Relaxed structures: P63mc CdBr2(0001) [4H polytype] on R-3m Bi2GeTe4(0001)

9 cells of CdBr2(0001) on 7 of Bi2GeTe4(0001), with [2-1-10] along [41-50]; the film is strained by −4.2% and −4.2% in the plane and +4.3% along its normal. The learned potential PET-MAD placed the film on the substrate, for up to three pairs of terminations. DFT then relaxed up to 6 Å on each side of the interface, with the rest of the substrate held and the rest of the film rigid, and the same atoms of each slab alone.

The interface (28 Bi, 72 Br, 36 Cd, 14 Ge and 56 Te atoms), relaxed in r2SCAN+rVV10:
206
Lattice="-2.1663 11.2564 0 -8.6652 -7.5043 0 0 0 64.8" pbc="T T F"
Te -8.662 -2.5 6.692
Te -4.33 -2.5 6.692
Te -6.496 1.252 6.692
Te -2.163 1.252 6.692
Te -8.662 5.005 6.692
Te -4.33 5.005 6.692
Te -2.163 8.757 6.692
Bi -6.493 -3.751 8.434
Bi -8.66 0.001 8.434
Bi -4.327 0.001 8.434
Bi -10.826 3.754 8.434
Bi -6.493 3.754 8.434
Bi -2.161 3.754 8.434
Bi -4.327 7.506 8.434
Te -8.663 -5.001 10.542
Te -6.497 -1.249 10.542
Te -2.164 -1.249 10.542
Te -8.663 2.503 10.542
Te -4.331 2.503 10.542
Te -6.497 6.255 10.542
Te -2.164 6.255 10.542
Ge -8.665 -2.501 12.179
Ge -4.333 -2.501 12.179
Ge -6.499 1.251 12.179
Ge -2.166 1.251 12.179
Ge -8.665 5.003 12.179
Ge -4.333 5.003 12.179
Ge -2.166 8.755 12.179
Te -6.499 -3.752 13.826
Te -8.665 0 13.826
Te -4.333 0 13.826
Te 0 0 13.826
Te -6.499 3.752 13.826
Te -2.166 3.752 13.826
Te -4.333 7.504 13.826
Bi -8.665 -5.003 15.919
Bi -6.499 -1.251 15.919
Bi -2.166 -1.251 15.919
Bi -8.665 2.501 15.919
Bi -4.333 2.501 15.919
Bi -6.499 6.254 15.919
Bi -2.166 6.254 15.919
Te -8.665 -2.501 17.665
Te -4.333 -2.501 17.665
Te -6.499 1.251 17.665
Te -2.166 1.251 17.665
Te -8.665 5.003 17.665
Te -4.333 5.003 17.665
Te -2.166 8.755 17.665
Te -6.499 -3.752 20.786
Te -8.665 0 20.786
Te -4.333 0 20.786
Te 0 0 20.786
Te -6.499 3.752 20.786
Te -2.166 3.752 20.786
Te -4.333 7.504 20.786
Bi -8.665 -5.003 22.532
Bi -6.499 -1.251 22.532
Bi -2.166 -1.251 22.532
Bi -8.665 2.501 22.532
Bi -4.333 2.501 22.532
Bi -6.499 6.254 22.532
Bi -2.166 6.254 22.532
Te -8.665 -2.501 24.625
Te -4.333 -2.501 24.625
Te -6.499 1.251 24.625
Te -2.166 1.251 24.625
Te -8.665 5.003 24.625
Te -4.333 5.003 24.625
Te -2.166 8.755 24.625
Ge -6.499 -3.752 26.272
Ge -8.665 0 26.272
Ge -4.333 0 26.272
Ge 0 0 26.272
Ge -6.499 3.752 26.272
Ge -2.166 3.752 26.272
Ge -4.333 7.504 26.272
Te -8.665 -5 27.921
Te -2.172 -1.25 27.908
Te -6.498 -1.247 27.912
Te -8.67 2.507 27.922
Te -4.334 2.502 27.901
Te -6.502 6.25 27.925
Te -2.166 6.254 27.923
Bi -8.656 -2.499 30.005
Bi -4.34 -2.497 30.009
Bi -2.174 1.249 30.003
Bi -6.492 1.261 30.002
Bi -8.668 5.008 30.024
Bi -4.333 4.991 30.002
Bi -2.176 8.762 29.996
Te -8.662 0.028 31.718
Te -0.025 0.011 31.742
Te -2.145 3.744 31.732
Te -6.501 3.752 31.75
Te -4.346 7.485 31.722
Te -6.489 -3.741 31.755
Te -4.338 0.008 31.75
Br -8.156 -4.38 35.223
Br -5.25 -1.885 35.216
Br -2.335 0.636 35.21
Br -5.975 1.869 35.217
Br -9.539 3.106 35.249
Br -6.685 5.661 35.215
Br -8.879 -0.653 35.319
Br -3.104 4.428 35.279
Br -3.76 8.153 35.304
Cd -4.514 0.209 36.837
Cd -7.404 -2.309 36.901
Cd -8.121 1.451 36.917
Cd -1.646 2.722 36.872
Cd -5.266 3.967 36.873
Cd -8.851 5.219 36.855
Cd -5.961 7.727 36.885
Cd -3.06 10.241 36.906
Cd -2.362 6.47 36.996
Br -8.845 -6.442 38.524
Br -5.963 -3.967 38.527
Br -3.085 -1.438 38.523
Br -6.663 -0.212 38.532
Br -3.808 2.29 38.508
Br -7.409 3.561 38.529
Br -9.567 -2.734 38.568
Br -10.287 1.071 38.584
Br -4.556 6.047 38.563
Br -8.132 -4.367 41.744
Br -5.243 -1.866 41.744
Br -8.854 -0.615 41.744
Br -2.355 0.636 41.744
Br -5.965 1.886 41.744
Br -9.576 3.137 41.744
Br -3.077 4.388 41.744
Br -6.687 5.638 41.744
Br -3.799 8.14 41.744
Cd -8.855 -6.453 43.396
Cd -5.966 -3.952 43.396
Cd -9.577 -2.701 43.396
Cd -3.078 -1.45 43.396
Cd -6.689 -0.2 43.396
Cd -10.299 1.051 43.396
Cd -3.8 2.302 43.396
Cd -7.411 3.552 43.396
Cd -4.522 6.054 43.396
Br -7.411 -2.285 45.051
Br -4.522 0.217 45.051
Br -8.133 1.467 45.051
Br -1.634 2.718 45.051
Br -5.245 3.969 45.051
Br -8.855 5.22 45.051
Br -2.356 6.47 45.051
Br -5.967 7.721 45.051
Br -3.078 10.223 45.051
Br -8.151 -4.395 48.323
Br -5.263 -1.894 48.323
Br -8.873 -0.643 48.323
Br -2.374 0.608 48.323
Br -5.985 1.859 48.323
Br -9.595 3.109 48.323
Br -3.096 4.36 48.323
Br -6.707 5.611 48.323
Br -3.818 8.112 48.323
Cd -7.428 -2.31 49.978
Cd -4.539 0.191 49.978
Cd -8.15 1.442 49.978
Cd -1.651 2.693 49.978
Cd -5.261 3.943 49.978
Cd -8.872 5.194 49.978
Cd -2.373 6.445 49.978
Cd -5.984 7.695 49.978
Cd -3.095 10.197 49.978
Br -5.983 -3.976 51.633
Br -3.095 -1.475 51.633
Br -6.705 -0.224 51.633
Br -0.206 1.026 51.633
Br -3.817 2.277 51.633
Br -7.427 3.528 51.633
Br -0.928 4.779 51.633
Br -4.539 6.029 51.633
Br -1.65 8.531 51.633
Br -8.145 -4.386 54.852
Br -5.256 -1.884 54.852
Br -8.867 -0.633 54.852
Br -2.368 0.617 54.852
Br -5.979 1.868 54.852
Br -9.589 3.119 54.852
Br -3.09 4.369 54.852
Br -6.701 5.62 54.852
Br -3.812 8.122 54.852
Cd -5.98 -3.97 56.493
Cd -3.091 -1.469 56.493
Cd -6.702 -0.218 56.493
Cd -0.203 1.032 56.493
Cd -3.813 2.283 56.493
Cd -7.424 3.534 56.493
Cd -0.925 4.785 56.493
Cd -4.535 6.035 56.493
Cd -1.647 8.537 56.493
Br -7.425 -2.304 58.139
Br -4.536 0.198 58.139
Br -8.147 1.448 58.139
Br -1.648 2.699 58.139
Br -5.258 3.95 58.139
Br -8.869 5.2 58.139
Br -2.37 6.451 58.139
Br -5.98 7.702 58.139
Br -3.092 10.203 58.139

The strained slab of P63mc CdBr2(0001) [4H polytype] alone (72 Br and 36 Cd atoms), relaxed in r2SCAN+rVV10:
108
Lattice="-2.1663 11.2564 0 -8.6652 -7.5043 0 0 0 36" pbc="T T F"
Br -8.137 -4.365 6.548
Br -5.25 -1.863 6.548
Br -8.859 -0.612 6.547
Br -2.361 0.637 6.546
Br -5.971 1.889 6.549
Br -9.582 3.14 6.547
Br -3.083 4.39 6.548
Br -6.695 5.641 6.549
Br -3.806 8.142 6.546
Cd -7.414 -2.278 8.199
Cd -4.526 0.223 8.198
Cd -8.136 1.475 8.197
Cd -1.638 2.724 8.194
Cd -5.248 3.976 8.198
Cd -8.859 5.226 8.197
Cd -2.359 6.477 8.196
Cd -5.971 7.728 8.197
Cd -3.082 10.229 8.196
Br -8.858 -6.446 9.84
Br -5.97 -3.945 9.84
Br -9.579 -2.696 9.839
Br -3.081 -1.443 9.841
Br -6.691 -0.193 9.84
Br -10.302 1.059 9.84
Br -3.803 2.309 9.84
Br -7.414 3.56 9.841
Br -4.525 6.061 9.841
Br -8.134 -4.359 13.06
Br -5.245 -1.857 13.06
Br -8.856 -0.607 13.06
Br -2.357 0.644 13.06
Br -5.968 1.895 13.06
Br -9.578 3.145 13.06
Br -3.079 4.396 13.06
Br -6.69 5.647 13.06
Br -3.801 8.148 13.06
Cd -8.857 -6.445 14.711
Cd -5.969 -3.943 14.711
Cd -9.579 -2.693 14.711
Cd -3.08 -1.442 14.711
Cd -6.691 -0.191 14.711
Cd -10.301 1.059 14.711
Cd -3.802 2.31 14.711
Cd -7.413 3.561 14.711
Cd -4.524 6.062 14.711
Br -7.413 -2.276 16.367
Br -4.525 0.225 16.367
Br -8.135 1.476 16.367
Br -1.636 2.727 16.367
Br -5.247 3.977 16.367
Br -8.857 5.228 16.367
Br -2.358 6.479 16.367
Br -5.969 7.73 16.367
Br -3.08 10.231 16.367
Br -8.153 -4.387 19.639
Br -5.265 -1.885 19.639
Br -8.875 -0.634 19.639
Br -2.376 0.616 19.639
Br -5.987 1.867 19.639
Br -9.597 3.118 19.639
Br -3.099 4.369 19.639
Br -6.709 5.619 19.639
Br -3.821 8.121 19.639
Cd -7.43 -2.302 21.293
Cd -4.542 0.2 21.293
Cd -8.152 1.45 21.293
Cd -1.653 2.701 21.293
Cd -5.264 3.952 21.293
Cd -8.874 5.202 21.293
Cd -2.375 6.453 21.293
Cd -5.986 7.704 21.293
Cd -3.097 10.205 21.293
Br -5.985 -3.968 22.949
Br -3.097 -1.467 22.949
Br -6.707 -0.216 22.949
Br -0.208 1.035 22.949
Br -3.819 2.286 22.949
Br -7.429 3.536 22.949
Br -0.93 4.787 22.949
Br -4.541 6.038 22.949
Br -1.653 8.539 22.949
Br -8.147 -4.377 26.168
Br -5.259 -1.876 26.168
Br -8.869 -0.625 26.168
Br -2.37 0.626 26.168
Br -5.981 1.876 26.168
Br -9.591 3.127 26.168
Br -3.092 4.378 26.168
Br -6.703 5.629 26.168
Br -3.814 8.13 26.168
Cd -5.982 -3.962 27.809
Cd -3.093 -1.46 27.809
Cd -6.704 -0.21 27.809
Cd -0.205 1.041 27.809
Cd -3.815 2.292 27.809
Cd -7.426 3.542 27.809
Cd -0.927 4.793 27.809
Cd -4.537 6.044 27.809
Cd -1.649 8.545 27.809
Br -7.427 -2.295 29.454
Br -4.538 0.206 29.454
Br -8.149 1.457 29.454
Br -1.65 2.707 29.454
Br -5.261 3.958 29.454
Br -8.871 5.209 29.454
Br -2.372 6.46 29.454
Br -5.983 7.71 29.454
Br -3.094 10.212 29.454
